Relaxed structures from a DFT study of these cases:
- an O vacancy near the interface of amorphous SiO2 on amorphous InGaZnO4 (model 2)
- an O vacancy with added 2 H near the interface of amorphous SiO2 on amorphous InGaZnO4 (model 2)

They can include metastable forms and reference structures, such as a clean host or a free molecule. Learned potentials proposed many of the starting structures, and made any amorphous part.

A periodic cell (Ga20H2In20O149Si35Zn20, charge +2), relaxed in r2SCAN:
246
Lattice="11 0 0 0 11 0 0 0 26.7144" pbc="T T T"
O 4.757 3.204 0.027
In 10.997 9.04 0.041
In 8.433 5.832 0.117
O 3.524 9.058 0.145
O 7.007 1.496 0.211
Zn 9.04 1.184 0.257
Zn 10.765 3.535 0.621
O 7.251 3.996 0.593
O 6.705 6.929 0.738
Zn 5.894 0.182 0.936
O 6.799 9.5 0.915
O 9.752 10.552 0.991
Ga 2.557 10.507 1.096
Zn 2.688 7.559 1.237
O 9.741 7.807 1.279
Zn 2.396 2.536 1.735
O 3.974 6.234 1.706
O 4.243 0.053 1.792
O 1.464 9.168 1.832
O 9.608 2.429 1.854
O 1.073 4.073 2.028
O 9.12 5.348 2.123
O 1.637 0.836 2.165
In 8.504 9.242 2.252
Zn 10.598 0.709 2.446
Zn 10.741 6.587 2.35
In 7.941 3.469 2.606
In 5.755 6.647 2.586
O 1.511 6.825 2.981
O 3.506 3.285 3.07
In 2.857 5.23 3.184
O 6.662 2.037 3.412
O 7.497 7.659 3.452
Ga 4.617 10.275 3.453
O 9 10.822 3.546
Ga 1.675 8.585 3.64
O 6.807 5.089 3.68
O 3.586 8.764 3.722
In 0.088 3.56 3.774
O 6.415 10.214 3.782
Ga 8.539 6.02 3.852
Zn 4.877 2.401 4.042
Zn 1.985 0.79 4.203
O 0.253 1.619 4.335
Ga 7.444 0.683 4.414
O 9.214 4.092 4.439
O 4.494 6.251 4.415
O 3.909 0.626 4.498
O 10.096 6.796 4.457
O 0.973 9.994 4.65
O 1.571 4.607 5.129
Zn 6.928 8.695 5.104
Zn 10.147 0.079 5.161
Ga 5.779 5.167 5.356
Ga 3.791 7.721 5.429
O 1.866 7.758 5.578
O 8.692 1.353 5.669
O 4.631 3.644 5.654
O 5.075 9.027 5.997
Ga 2.829 3.574 6.115
In 0.296 6.303 6.103
O 8.378 9.555 6.082
O 6.739 6.788 6.166
O 6.218 0.97 6.298
O 2.503 1.754 6.38
In 9.104 3.28 6.433
O 7.082 4.247 6.434
In 4.335 0.107 6.529
Ga 1.176 9.425 6.471
O 4.109 6.635 6.987
O 0.02 10.888 6.985
O 9.608 5.345 7.141
Zn 7.915 0.413 7.274
Zn 6.19 2.701 7.278
Ga 7.808 5.812 7.311
O 2.744 9.897 7.299
Ga 0.967 1.396 7.376
O 10.961 2.937 7.407
Zn 5.614 7.794 7.509
O 10.969 8.276 7.508
Ga 9.176 8.836 7.513
O 2.793 4.059 7.931
O 8.117 2.309 8.145
O 1.238 6.12 8.175
Ga 3.13 5.941 8.319
Zn 0.768 4.244 8.522
O 8.364 7.466 8.486
O 4.468 0.601 8.677
O 8.546 10.173 8.728
Zn 3.392 2.416 8.934
O 5.442 2.995 9.048
O 7.261 5.278 9.046
O 1.638 1.375 9.114
O 5.518 8.71 9.142
Ga 0.822 7.737 9.25
In 3.604 9.72 9.191
O 2.75 7.743 9.582
O 4.318 5.724 9.735
Ga 8.62 2.761 9.813
Ga 8.849 6.081 9.79
Zn 10.175 10.492 9.755
Ga 5.753 4.594 9.873
O 0.779 9.5 10.043
In 7.343 8.87 10.104
O 9.846 1.409 10.345
O 9.418 4.359 10.341
O 10.603 6.855 10.394
Ga 0.644 1.967 10.517
O 1.125 3.792 10.507
In 5.294 1.284 10.588
O 3.691 2.637 10.953
O 7.366 2.128 11.108
Ga 3.808 7.004 11.062
O 3.68 10.667 11.128
O 8.095 7.059 11.204
O 9.1 9.587 11.341
O 6.421 10.502 11.338
Zn 10.944 5.039 11.422
Ga 2.744 3.958 11.698
O 5.984 4.655 11.71
In 8.282 0.411 11.939
O 5.43 7.614 11.901
In 1.736 10.109 11.852
O 0.814 0.98 12.028
O 2.841 5.756 12.016
In 9.807 7.821 12.331
O 2.94 8.4 12.363
In 4.843 9.529 12.444
Zn 6.762 3.21 12.715
In 6.861 6.233 12.682
O 0.037 6.099 13.033
O 1.821 3.568 13.212
Zn 1.844 7.026 13.184
O 5.736 1.72 13.271
O 0.332 8.961 13.339
O 7.902 4.492 13.708
O 8.344 0.303 13.943
In 1.015 1.773 13.938
O 8.238 7.342 13.863
O 10.229 3.16 14.007
O 2.007 10.812 14.037
O 4.912 10.539 14.347
H 5.259 6.374 14.376
In 0.756 4.756 14.607
Si 0.833 9.868 14.613
Si 5.16 1.192 14.652
Si 8.966 3.837 14.75
O 3.708 1.824 15.002
H 4.392 10.026 14.993
O 10.722 0.003 15.059
O 1.878 6.483 15.182
Si 9.098 10.748 15.225
Si 8.026 7.887 15.378
O 3.821 8.196 15.462
O 6.436 8.253 15.529
O 8.993 9.157 15.492
Si 5.157 7.269 15.582
O 8.104 2.901 15.715
O 1.448 3.025 15.69
O 9.803 4.922 15.784
O 1.296 8.966 15.86
O 6.076 1.304 15.982
Si 2.991 2.761 16.122
Si 2.338 7.752 16.092
O 3.861 4.123 16.23
O 8.549 0.454 16.555
Si 7.526 1.692 16.614
O 8.329 6.846 16.569
O 5.089 6.337 16.871
Si 9.27 5.687 17.187
Si 4.633 4.882 17.436
O 2.913 1.949 17.492
O 2.564 7.555 17.655
O 5.956 4.122 17.875
O 8.479 4.631 18.076
O 10.441 6.307 18.101
O 7.498 2.15 18.153
O 0.605 0.835 18.39
Si 7.299 3.679 18.643
Si 1.895 1.807 18.734
O 3.643 4.963 18.681
O 1.335 3.24 19.224
Si 2.537 7.968 19.236
O 9.813 9.803 19.275
O 2.946 9.506 19.468
Si 10.775 0.093 19.59
Si 10.785 6.605 19.697
O 1.06 7.583 19.735
O 2.849 1.132 19.849
O 3.583 7.108 20.094
O 7.246 3.787 20.232
Si 3.756 5.513 20.211
O 9.844 1.175 20.376
O 0.062 5.183 20.432
O 9.621 7.458 20.436
Si 2.528 10.692 20.508
Si 1.194 4.026 20.642
Si 9.232 9.026 20.628
O 0.929 10.598 20.627
O 5.199 5.276 20.821
O 2.582 4.774 21.026
O 7.645 9.091 20.987
Si 6.41 4.439 21.463
Si 9.345 0.624 21.832
O 0.922 2.897 21.769
O 9.79 10.013 21.845
O 7.726 0.573 21.942
O 3.187 10.652 21.95
O 5.774 3.235 22.317
O 7.312 5.442 22.309
O 5.601 9.908 22.336
Si 7.191 10.046 22.255
O 10.02 1.538 22.972
Si 4.356 10.641 23.046
Si 0.446 2.289 23.191
O 9.621 5.017 23.42
O 8.771 7.42 23.364
O 4.867 1.09 23.539
Si 8.248 5.887 23.55
Si 5.275 2.634 23.706
O 7.814 9.751 23.73
O 1.376 1.242 24.038
O 0.475 3.502 24.241
O 3.923 3.379 24.254
O 0.945 6.023 24.305
O 3.785 9.861 24.327
Si 8.853 8.681 24.381
Si 10.778 4.915 24.517
O 6.446 2.869 24.814
O 10.3 9.176 24.822
O 3.246 7.303 24.852
O 7.57 5.649 24.967
Si 2.051 6.371 25.431
O 5.587 8.386 25.444
Si 3.99 8.654 25.367
Si 1.202 1.274 25.667
Si 3.451 3.535 25.785
O 8.163 8.204 25.802
O 2.711 4.953 25.994
O 10.245 4.925 26.073
O 10.79 1.851 26.217
O 2.385 2.348 26.301
O 1.52 10.809 26.273
Si 6.373 2.955 26.435
Si 6.734 8.277 26.546
O 1.3 7.169 26.623

A periodic cell (Ga20H2In20O149Si35Zn20), relaxed in r2SCAN:
246
Lattice="11 0 0 0 11 0 0 0 26.7144" pbc="T T T"
O 4.705 3.202 0.012
In 10.948 9.043 0.05
O 3.463 9.058 0.125
O 6.955 1.503 0.186
In 8.402 5.863 0.152
Zn 8.988 1.175 0.254
Zn 10.697 3.53 0.636
O 7.19 4.015 0.586
O 6.652 6.957 0.727
O 6.756 9.531 0.907
Zn 5.873 0.229 1.019
O 9.707 10.545 0.988
Ga 2.503 10.516 1.094
Zn 2.631 7.562 1.241
O 9.671 7.788 1.25
O 3.929 6.241 1.685
O 4.191 0.043 1.784
O 9.514 2.413 1.799
Zn 2.321 2.537 1.771
O 1.403 9.172 1.81
O 1 4.06 2.034
O 9.071 5.337 2.116
O 1.586 0.833 2.151
In 8.448 9.246 2.265
Zn 10.675 6.596 2.372
Zn 10.531 0.728 2.463
In 7.881 3.458 2.608
In 5.7 6.662 2.585
O 1.468 6.836 2.937
O 3.511 3.32 2.995
In 2.817 5.243 3.187
O 6.593 2.005 3.36
O 7.453 7.654 3.438
Ga 4.562 10.264 3.452
O 8.929 10.835 3.539
Ga 1.623 8.588 3.635
O 6.741 5.088 3.659
O 3.534 8.754 3.688
O 6.365 10.203 3.75
In 0.051 3.6 3.828
Ga 8.478 6.003 3.856
Zn 4.817 2.4 4.029
Zn 1.918 0.803 4.24
O 0.167 1.623 4.266
Ga 7.357 0.688 4.446
O 9.136 4.09 4.415
O 4.438 6.263 4.406
O 10.053 6.786 4.412
O 3.861 0.626 4.476
O 0.916 10.005 4.623
O 1.549 4.636 5.083
Zn 6.89 8.698 5.107
Zn 10.067 0.082 5.162
Ga 5.721 5.179 5.35
Ga 3.735 7.73 5.433
O 1.813 7.771 5.54
O 4.574 3.649 5.619
O 8.64 1.378 5.661
O 5.025 9.036 5.969
Ga 2.775 3.59 6.103
In 0.224 6.344 6.111
O 6.682 6.809 6.133
O 8.34 9.577 6.065
O 6.177 0.979 6.228
O 2.412 1.767 6.277
In 9.036 3.301 6.441
O 7.016 4.275 6.422
In 4.29 0.105 6.515
Ga 1.114 9.447 6.458
O 10.976 10.918 6.944
O 4.053 6.649 6.989
O 9.536 5.357 7.084
Zn 7.865 0.455 7.295
Zn 6.131 2.715 7.254
O 10.946 2.983 7.31
Ga 7.75 5.852 7.307
O 2.695 9.889 7.272
Ga 0.919 1.42 7.36
Zn 5.568 7.807 7.504
O 10.901 8.29 7.46
Ga 9.113 8.876 7.53
O 2.743 4.095 7.898
O 8.022 2.344 8.135
O 1.159 6.142 8.144
Ga 3.055 5.986 8.333
Zn 0.71 4.262 8.491
O 8.311 7.473 8.461
O 4.455 0.583 8.624
O 8.451 10.187 8.735
Zn 3.383 2.48 8.926
O 1.696 1.419 9.045
O 5.374 3.023 9.015
O 7.159 5.339 9.03
O 5.435 8.687 9.149
Ga 0.722 7.756 9.242
In 3.54 9.72 9.187
O 2.655 7.729 9.58
Ga 8.593 2.729 9.821
O 4.208 5.701 9.772
Ga 8.745 6.107 9.811
Ga 5.687 4.613 9.871
Zn 10.009 10.565 9.891
O 0.623 9.503 10.022
O 9.951 1.508 10.051
In 7.245 8.924 10.134
O 9.315 4.38 10.34
Ga 0.674 1.995 10.444
O 10.513 6.863 10.389
In 5.245 1.263 10.527
O 1.101 3.841 10.458
O 3.664 2.652 10.97
O 7.373 2.065 11.131
Ga 3.717 7.012 11.089
O 3.563 10.672 11.115
O 8.003 7.1 11.226
Zn 10.866 5.048 11.382
O 8.978 9.671 11.441
O 6.255 10.476 11.394
Ga 2.698 3.991 11.667
O 5.973 4.66 11.704
In 1.612 10.105 11.8
O 0.712 0.987 11.962
O 5.304 7.598 11.991
O 2.777 5.768 12.075
In 7.974 0.348 12.259
In 9.728 7.855 12.334
O 2.803 8.409 12.361
In 4.671 9.53 12.511
Zn 6.773 3.232 12.669
In 6.787 6.263 12.713
O 10.933 6.075 13.029
O 1.726 3.557 13.148
Zn 1.707 7.043 13.182
O 0.282 8.932 13.394
O 5.981 1.693 13.454
O 7.842 4.476 13.812
In 0.933 1.773 13.868
O 8.177 7.38 13.933
O 10.158 3.097 14.045
O 1.911 10.868 14.033
O 8.107 10.888 14.226
H 5.342 6.255 14.504
O 5.013 10.5 14.47
In 0.697 4.732 14.561
Si 0.801 9.866 14.634
Si 5.274 1.146 14.764
Si 8.909 3.778 14.807
O 3.817 1.825 15
H 5.49 9.899 15.07
O 10.629 10.903 15.137
O 1.748 6.464 15.207
O 3.789 8.044 15.445
Si 9.057 10.56 15.449
Si 7.972 7.814 15.476
O 1.479 3.006 15.63
O 6.378 8.252 15.631
Si 5.139 7.193 15.651
O 8.111 2.804 15.804
O 9.774 4.849 15.839
O 8.998 8.987 15.845
O 1.336 8.988 15.873
Si 3.011 2.736 16.074
Si 2.3 7.71 16.079
O 6.097 1.199 16.165
O 3.873 4.105 16.251
O 8.153 6.66 16.596
Si 7.558 1.614 16.742
O 8.593 0.383 16.752
O 5.086 6.313 16.983
Si 9.216 5.613 17.213
O 2.891 1.935 17.459
Si 4.638 4.833 17.474
O 2.523 7.514 17.654
O 5.967 4.074 17.91
O 10.363 6.329 18.096
O 8.511 4.554 18.173
O 7.508 2.103 18.275
O 0.576 0.825 18.368
Si 1.873 1.798 18.692
Si 7.294 3.64 18.71
O 3.641 4.887 18.72
O 1.308 3.224 19.205
Si 2.491 7.945 19.218
O 9.785 9.792 19.27
O 2.91 9.481 19.463
Si 10.746 0.088 19.568
Si 10.736 6.601 19.683
O 1.011 7.58 19.729
O 2.821 1.116 19.813
O 3.526 7.08 20.087
Si 3.714 5.491 20.225
O 7.207 3.792 20.293
O 9.815 1.171 20.354
O 0.022 5.171 20.403
O 9.584 7.454 20.449
Si 2.496 10.683 20.483
Si 1.15 4.009 20.621
Si 9.2 9.023 20.623
O 0.897 10.595 20.609
O 5.148 5.294 20.87
O 2.53 4.758 21.034
O 7.611 9.094 20.975
Si 6.354 4.445 21.504
O 0.869 2.88 21.744
Si 9.307 0.628 21.808
O 9.754 10.018 21.834
O 7.686 0.58 21.902
O 3.158 10.664 21.925
Si 7.154 10.056 22.238
O 5.704 3.227 22.324
O 5.564 9.916 22.318
O 7.245 5.449 22.357
O 9.967 1.545 22.952
Si 4.314 10.638 23.036
Si 0.398 2.288 23.177
O 9.579 5.044 23.417
O 8.712 7.444 23.359
O 4.826 1.079 23.548
Si 8.206 5.909 23.575
Si 5.216 2.63 23.72
O 7.783 9.782 23.71
O 1.325 1.242 24.021
O 0.426 3.512 24.208
O 3.859 3.368 24.251
O 0.909 6.023 24.29
O 3.727 9.84 24.293
Si 8.808 8.705 24.38
Si 10.736 4.922 24.516
O 6.395 2.89 24.807
O 3.215 7.293 24.837
O 10.261 9.182 24.813
O 7.548 5.677 24.996
Si 2.011 6.373 25.423
O 5.542 8.41 25.431
Si 3.942 8.653 25.36
Si 1.149 1.275 25.658
Si 3.392 3.529 25.788
O 8.106 8.248 25.79
O 2.663 4.953 25.982
O 10.205 4.924 26.064
O 10.731 1.853 26.182
O 2.325 2.349 26.283
O 1.476 10.811 26.253
Si 6.324 2.967 26.434
Si 6.683 8.309 26.546
O 1.256 7.179 26.598

A periodic cell (Ga20H2In20O149Si35Zn20, charge +4), relaxed in r2SCAN:
246
Lattice="11 0 0 0 11 0 0 0 26.7144" pbc="T T T"
In 8.38 5.706 0.001
O 1.34 7.012 0.05
O 4.771 3.13 0.078
O 3.599 9.145 0.116
Zn 8.983 1.217 0.182
O 6.996 1.424 0.28
Zn 10.755 3.484 0.626
O 7.288 3.934 0.609
O 6.737 6.877 0.647
O 6.844 9.446 0.872
O 9.713 10.575 0.859
Zn 5.879 0.076 0.966
Ga 2.576 10.563 1.09
Zn 2.813 7.676 1.236
O 9.904 7.884 1.295
Zn 2.407 2.625 1.709
O 4.047 6.317 1.701
Zn 0.062 6.37 1.678
O 4.21 0.135 1.825
O 9.629 2.404 1.849
O 1.511 9.203 1.779
O 1.044 4.133 2.001
O 9.226 5.412 2.017
O 1.55 0.931 2.171
In 8.598 9.28 2.187
Zn 10.577 0.676 2.263
In 5.862 6.723 2.534
In 8.076 3.561 2.663
O 1.461 6.808 2.976
O 3.454 3.356 3.109
In 2.954 5.358 3.214
O 6.71 2.194 3.442
O 7.582 7.778 3.352
Ga 4.634 10.346 3.497
O 9.093 10.927 3.48
O 6.986 5.231 3.632
Ga 1.601 8.571 3.584
Ga 8.763 6.202 3.715
O 3.556 8.848 3.676
O 6.463 10.35 3.691
In 0.329 3.586 3.88
Zn 4.899 2.496 4.021
Zn 2.027 0.753 4.09
Ga 7.496 0.802 4.372
O 9.445 4.211 4.415
O 4.606 6.378 4.379
O 3.919 0.716 4.52
O 0.935 10.055 4.525
O 9.946 7.08 4.762
O 0.639 1.827 4.902
Zn 7.056 8.807 4.998
Zn 10.208 0.212 5.099
O 1.718 4.768 5.165
Ga 5.954 5.314 5.27
Ga 3.812 7.851 5.355
O 1.876 7.859 5.515
O 8.775 1.511 5.59
O 4.792 3.819 5.605
O 5.139 9.183 5.864
Ga 3.026 3.821 6.149
In 0.318 6.416 6.117
O 6.826 6.939 6.099
O 8.379 9.752 6.067
O 6.285 1.097 6.268
In 9.205 3.423 6.431
O 7.224 4.403 6.38
Ga 1.19 9.527 6.358
In 4.429 0.195 6.545
O 2.857 2.022 6.662
O 0.109 0.016 6.907
O 4.13 6.859 6.948
Ga 1.057 1.586 7.02
Zn 8 0.586 7.224
Zn 6.272 2.868 7.175
O 2.764 10.002 7.178
O 9.68 5.43 7.299
Ga 7.895 5.982 7.262
Zn 5.677 7.996 7.326
O 0.058 3.064 7.421
Ga 9.244 8.995 7.441
O 0.022 8.442 7.497
O 2.922 4.354 7.952
O 8.145 2.456 8.12
O 1.26 6.296 8.154
Ga 3.165 6.243 8.321
Zn 0.874 4.413 8.436
O 8.463 7.62 8.434
O 4.497 0.576 8.681
Zn 3.458 2.555 8.72
O 8.613 10.319 8.693
O 1.769 1.356 8.992
O 5.468 3.11 8.956
O 7.221 5.501 8.998
Ga 0.787 7.866 9.22
O 5.699 8.495 9.159
In 2.808 10.365 9.207
H 5.471 7.616 9.519
O 2.701 7.952 9.55
O 4.426 6.037 9.737
Ga 8.869 6.2 9.72
Ga 8.661 2.834 9.817
Ga 5.732 4.725 9.771
Zn 10.119 10.724 9.88
In 7.486 9.103 10.04
O 0.775 9.69 10.044
O 9.998 1.627 10.152
Ga 0.758 2.059 10.345
O 1.155 3.902 10.386
O 9.303 4.5 10.435
O 10.601 6.997 10.407
In 5.266 1.324 10.467
O 3.803 2.832 10.902
O 7.406 2.104 11.102
Ga 3.613 7.224 11.069
O 8.091 7.274 11.13
O 3.505 10.817 11.186
O 6.278 10.523 11.254
Zn 10.93 5.092 11.374
O 9.057 9.824 11.439
Ga 2.709 4.067 11.595
O 6.089 4.758 11.662
O 0.879 1.122 11.916
O 2.757 5.865 11.951
O 5.218 7.766 11.974
In 1.597 10.192 12.015
In 7.865 0.398 12.317
In 9.764 7.932 12.314
In 6.727 6.5 12.442
O 2.768 8.492 12.416
In 4.68 9.706 12.529
Zn 6.614 3.23 12.564
O 10.928 6.156 13.019
O 1.671 3.727 13.056
Zn 1.725 7.072 13.178
O 6.061 1.644 13.371
O 0.195 9.033 13.432
In 1.024 1.903 13.811
O 8.13 7.082 13.868
O 10.147 3.06 13.95
O 8.055 10.645 14.162
O 1.711 10.958 14.171
O 7.694 4.11 14.318
O 4.861 10.547 14.352
Si 5.195 1.084 14.646
In 0.668 4.811 14.554
O 3.827 2.001 14.832
Si 0.618 9.925 14.764
H 6.987 4.093 14.984
Si 9.069 3.444 15.052
O 1.762 6.515 15.158
O 10.41 10.831 15.345
Si 7.993 7.512 15.426
Si 8.869 10.319 15.486
O 1.496 3.108 15.551
O 6.408 8.032 15.55
O 3.729 8.148 15.573
O 9.001 8.707 15.716
O 9.882 4.627 15.943
O 1.227 8.99 15.922
O 6.024 1.329 16.035
O 8.495 2.31 15.989
Si 3.024 2.786 16.012
Si 5.05 7.551 16.146
Si 2.185 7.73 16.133
O 3.825 4.182 16.308
O 8.166 6.378 16.555
Si 7.442 1.347 16.801
O 8.137 10.897 16.803
O 5.045 6.334 17.101
O 2.867 1.885 17.319
Si 9.274 5.433 17.299
O 6.19 4.075 17.484
Si 4.739 4.749 17.504
O 2.444 7.44 17.672
O 10.366 6.256 18.129
O 8.619 4.314 18.22
O 0.599 0.783 18.339
O 7.354 1.943 18.292
Si 1.919 1.735 18.622
Si 7.257 3.524 18.61
O 4.053 4.634 18.921
O 1.399 3.174 19.158
Si 2.498 7.852 19.264
O 9.876 9.729 19.269
O 2.928 9.381 19.482
Si 10.801 0.052 19.57
O 2.921 1.026 19.67
Si 10.748 6.504 19.739
O 1.062 7.429 19.82
O 3.636 6.969 19.955
O 6.862 3.835 20.1
O 9.847 1.123 20.343
Si 3.801 5.418 20.338
O 10.986 5.038 20.39
Si 2.568 10.653 20.45
O 9.613 7.396 20.46
Si 1.172 3.929 20.586
Si 9.263 8.979 20.625
O 0.972 10.61 20.609
O 2.499 4.761 20.991
O 7.674 9.062 20.957
O 5.068 5.333 21.284
Si 6.365 4.416 21.532
O 0.95 2.79 21.709
Si 9.366 0.583 21.813
O 9.825 9.974 21.83
O 7.748 0.532 21.927
O 3.257 10.699 21.876
O 7.489 5.34 22.171
Si 7.217 10.003 22.235
O 5.629 9.849 22.31
O 5.903 3.138 22.382
O 10.038 1.506 22.949
Si 4.387 10.595 23.008
Si 0.475 2.237 23.155
O 8.815 7.384 23.296
O 9.73 5.009 23.386
Si 8.331 5.838 23.458
O 4.926 1.004 23.581
O 7.852 9.703 23.705
Si 5.346 2.544 23.751
O 1.39 1.191 24.023
O 0.549 3.468 24.191
O 3.754 9.77 24.233
O 3.987 3.302 24.273
Si 8.905 8.631 24.328
O 1.022 5.991 24.37
Si 10.854 4.876 24.505
O 7.584 5.568 24.836
O 10.361 9.12 24.757
O 6.489 2.782 24.883
O 3.273 7.269 24.978
Si 4.033 8.654 25.349
O 5.631 8.398 25.395
Si 2.112 6.288 25.519
Si 1.199 1.266 25.643
Si 3.5 3.459 25.794
O 8.226 8.132 25.751
O 2.78 4.875 26.037
O 10.279 4.883 26.054
O 10.781 1.844 26.18
O 2.397 2.303 26.305
O 1.509 10.81 26.284
Si 6.384 2.876 26.497
Si 6.792 8.245 26.482
In 0.017 9.09 26.696

A periodic cell (Ga20H2In20O149Si35Zn20, charge +4), relaxed in r2SCAN:
246
Lattice="11 0 0 0 11 0 0 0 26.7144" pbc="T T T"
O 4.856 3.097 0.087
In 0.088 9.161 0.061
O 3.701 9.182 0.11
Zn 9.104 1.227 0.234
O 1.435 6.947 0.176
O 7.124 1.434 0.357
Zn 10.866 3.523 0.57
O 7.34 3.948 0.568
O 6.712 6.888 0.711
O 6.972 9.475 0.846
O 9.84 10.635 0.962
Ga 2.7 10.597 1.108
Zn 6.056 0.119 1.224
Zn 2.967 7.768 1.214
O 9.992 7.943 1.381
Zn 2.513 2.636 1.742
Zn 0.116 6.403 1.705
O 4.005 6.309 1.76
O 1.623 9.183 1.783
O 4.321 0.066 1.895
O 9.759 2.535 1.893
O 1.129 4.278 1.974
O 9.236 5.461 2.047
O 1.708 0.933 2.106
In 8.639 9.307 2.23
Zn 10.698 0.766 2.411
In 8.053 3.569 2.593
In 5.823 6.753 2.608
O 3.528 3.401 3.134
In 2.867 5.374 3.209
O 6.753 2.164 3.362
O 1.171 6.838 3.415
O 7.644 7.757 3.414
O 3.649 8.693 3.54
O 6.551 10.353 3.548
O 9.126 10.941 3.481
O 6.92 5.204 3.62
Ga 1.748 8.653 3.597
Ga 4.696 10.231 3.618
In 0.143 3.577 3.686
Ga 8.678 6.139 3.734
Zn 4.966 2.473 3.988
Zn 2.082 0.861 4.128
Ga 7.555 0.775 4.291
O 0.369 1.688 4.323
O 3.977 0.731 4.44
O 9.343 4.227 4.413
O 4.557 6.328 4.466
O 1.044 10.064 4.587
O 1.727 4.685 5.032
Zn 10.19 0.203 5.13
Zn 6.99 8.812 5.101
Ga 5.948 5.307 5.313
O 9.614 6.701 5.342
Ga 3.989 7.852 5.495
O 8.716 1.483 5.601
O 2.088 7.976 5.643
O 5.089 9.351 5.609
O 4.842 3.758 5.669
In 0.681 6.46 5.699
Ga 3.001 3.689 6.021
O 6.759 6.982 6.042
O 8.439 9.785 5.965
O 6.216 1.205 6.243
O 2.63 1.901 6.305
In 9.077 3.348 6.443
O 7.312 4.559 6.418
Ga 1.274 9.634 6.441
In 4.369 0.327 6.489
Ga 8.364 6.229 6.721
O 0.107 0.102 6.89
O 0.053 3.192 7.09
O 4.222 6.89 7.142
Zn 7.83 0.589 7.186
Ga 1.024 1.639 7.217
Zn 6.185 2.979 7.235
O 2.826 10.108 7.271
Ga 9.256 9.1 7.408
O 0.038 8.562 7.484
O 2.874 4.211 7.791
O 1.254 6.32 7.948
Zn 5.978 7.327 7.905
O 9.456 5.244 7.953
O 7.984 2.469 8.141
O 8.392 7.617 8.116
Ga 3.09 6.009 8.227
Zn 0.371 4.61 8.339
O 4.525 0.807 8.638
O 8.553 10.383 8.62
Zn 3.393 2.62 8.824
O 5.605 8.932 8.91
O 1.691 1.585 8.955
O 5.457 3.244 9.068
Ga 0.752 7.863 9.102
In 3.751 9.848 9.094
O 6.701 5.997 9.245
Ga 8.612 6.2 9.455
O 2.584 8.081 9.614
Zn 9.962 0.023 9.824
Ga 8.433 2.961 9.843
O 3.874 5.754 9.921
O 9.94 1.921 9.965
Ga 5.497 4.823 9.959
In 7.232 9.423 10.002
O 0.266 9.531 10.249
Ga 0.694 2.272 10.295
O 0.959 4.127 10.309
O 10.567 6.918 10.26
In 5.185 1.491 10.516
O 8.819 4.653 10.607
O 3.604 2.92 10.9
O 8.107 7.632 10.911
O 3.567 10.805 11.022
Ga 3.444 7.243 11.117
O 7.278 2.219 11.18
Zn 10.598 5.146 11.277
O 8.852 10.27 11.35
O 6.125 10.684 11.351
Ga 2.56 4.282 11.498
In 9.912 8.483 11.618
In 1.654 10.318 11.65
O 0.784 1.182 11.748
O 5.873 4.871 11.835
O 5.124 7.802 11.851
O 2.428 6.029 12.07
In 6.803 6.651 12.156
O 2.679 8.618 12.405
In 7.666 0.544 12.496
In 4.58 9.702 12.562
Zn 6.62 3.385 12.68
O 1.674 3.689 13.004
O 10.67 5.894 13.109
Zn 1.472 7.266 13.223
H 9.784 6.181 13.43
O 0.064 8.761 13.378
O 6.084 1.741 13.503
In 1.013 1.849 13.688
O 8.122 6.837 13.779
O 10.143 2.894 13.94
O 1.579 10.862 13.871
O 7.911 10.499 14.191
O 7.777 4.025 14.354
O 4.891 10.528 14.36
In 0.761 4.701 14.569
Si 0.551 9.82 14.559
Si 5.226 1.048 14.722
O 3.833 1.907 14.882
H 7.116 4.197 15.042
Si 9.125 3.313 15.078
O 1.625 6.511 15.132
O 10.343 10.687 15.184
Si 7.981 7.339 15.301
O 6.389 7.846 15.415
O 1.496 2.969 15.509
O 3.729 7.995 15.459
Si 8.814 10.17 15.453
O 8.941 8.559 15.66
O 1.298 9.014 15.743
O 8.532 2.194 16.019
Si 3.009 2.693 16.029
O 9.957 4.5 15.954
Si 5.042 7.394 16.047
O 6.048 1.214 16.119
Si 2.173 7.718 16.056
O 3.781 4.108 16.322
O 8.177 6.227 16.463
Si 7.49 1.232 16.844
O 8.19 10.782 16.818
O 5.031 6.238 17.078
O 2.852 1.821 17.35
Si 9.29 5.343 17.267
O 6.183 3.965 17.471
Si 4.738 4.654 17.498
O 2.43 7.481 17.6
O 10.335 6.205 18.123
O 8.625 4.232 18.19
O 7.397 1.857 18.326
O 0.593 0.75 18.383
Si 7.269 3.446 18.601
Si 1.916 1.694 18.659
O 4.076 4.55 18.927
O 1.414 3.143 19.18
Si 2.508 7.822 19.207
O 9.879 9.699 19.323
O 2.939 9.345 19.459
Si 10.812 0.013 19.619
O 2.923 0.992 19.706
Si 10.754 6.465 19.722
O 1.078 7.379 19.762
O 3.653 6.918 19.862
O 6.88 3.806 20.084
Si 3.827 5.385 20.314
O 9.879 1.087 20.412
O 0.002 5.009 20.389
O 9.652 7.361 20.488
Si 2.588 10.598 20.452
Si 1.194 3.913 20.6
O 0.996 10.549 20.634
Si 9.299 8.939 20.683
O 2.522 4.754 20.991
O 7.718 9.014 21.041
O 5.099 5.323 21.261
Si 6.406 4.415 21.512
O 0.976 2.788 21.739
Si 9.415 0.544 21.885
O 9.87 9.933 21.892
O 3.305 10.61 21.861
O 7.799 0.488 22.02
O 7.543 5.344 22.131
Si 7.271 9.957 22.318
O 5.976 3.151 22.397
O 5.685 9.801 22.368
O 10.094 1.48 23.008
Si 4.426 10.565 23.003
Si 0.52 2.24 23.192
O 8.872 7.359 23.329
O 9.789 5.008 23.375
Si 8.371 5.812 23.441
O 4.937 1.002 23.52
Si 5.408 2.517 23.743
O 7.896 9.655 23.796
O 1.461 1.206 24.044
O 0.592 3.482 24.219
O 3.793 9.758 24.237
O 4.072 3.3 24.284
O 1.071 6.005 24.447
Si 8.957 8.576 24.393
Si 10.894 4.894 24.516
O 7.604 5.506 24.802
O 10.397 9.081 24.848
O 6.555 2.675 24.886
O 3.315 7.269 25.049
O 5.699 8.383 25.397
Si 4.103 8.656 25.352
Si 2.174 6.267 25.597
Si 1.286 1.256 25.666
Si 3.587 3.439 25.805
O 8.271 8.005 25.802
O 2.869 4.853 26.06
O 10.284 4.911 26.054
O 10.873 1.854 26.204
O 2.479 2.296 26.313
O 1.596 10.793 26.288
Si 6.463 2.831 26.494
Si 6.83 8.243 26.519
In 8.376 5.737 26.691
